Relaxed crystal structures

Li3RuO4 (I-43m), relaxed in r2SCAN:
{"group": "I-43m", "cell": {"a": 8.273}, "sites": [["Ru", "8c", 0.1356, 0.1356, 0.1356], ["Li", "24g", 0.375, 0.375, 0.1114], ["O", "8c", 0.8848, 0.8848, 0.8848], ["O", "24g", 0.1242, 0.1242, 0.3607]]}

Li3RuO4 (P4122), relaxed in r2SCAN:
{"group": "P4_122", "cell": {"a": 5.835, "c": 8.327}, "sites": [["Ru", "4a", 0, 0.2698, 0], ["Li", "4a", 0, 0.7454, 0], ["Li", "4b", 0.5, 0.2588, 0], ["Li", "4b", 0.5, 0.7308, 0], ["O", "8d", 0.2373, 0.011, 0.985], ["O", "8d", 0.2354, 0.4885, 0.0059]]}

Li2RuO4 (Pc), relaxed in r2SCAN:
{"group": "Pn", "cell": {"a": 6.434, "b": 5.649, "c": 5.083, "beta": 90.86}, "sites": [["Ru", "2a", 0, 0.8357, 0], ["Li", "2a", 0.4947, 0.8217, 0.9923], ["Li", "2a", 0.2452, 0.3317, 0.9926], ["O", "2a", 0.2223, 0.6661, 0.9243], ["O", "2a", 0.7675, 0.7098, 0.8708], ["O", "2a", 0.0193, 0.1268, 0.8736], ["O", "2a", 0.4705, 0.1437, 0.8453]]}

LiLa2RuO6 (P42/n), relaxed in r2SCAN:
{"group": "P4_2/n", "origin": 2, "cell": {"a": 7.831, "c": 7.863}, "sites": [["Ru", "4c", 0, 0, 0], ["Li", "4d", 0, 0, 0.5], ["La", "2a", 0.25, 0.25, 0.25], ["La", "2b", 0.25, 0.25, 0.75], ["La", "4e", 0.75, 0.25, 0.2705], ["O", "8g", 0.2424, 0.0478, 0.0246], ["O", "8g", 0.947, 0.2417, 0.0243], ["O", "8g", 0.9778, 0.9725, 0.2437]]}
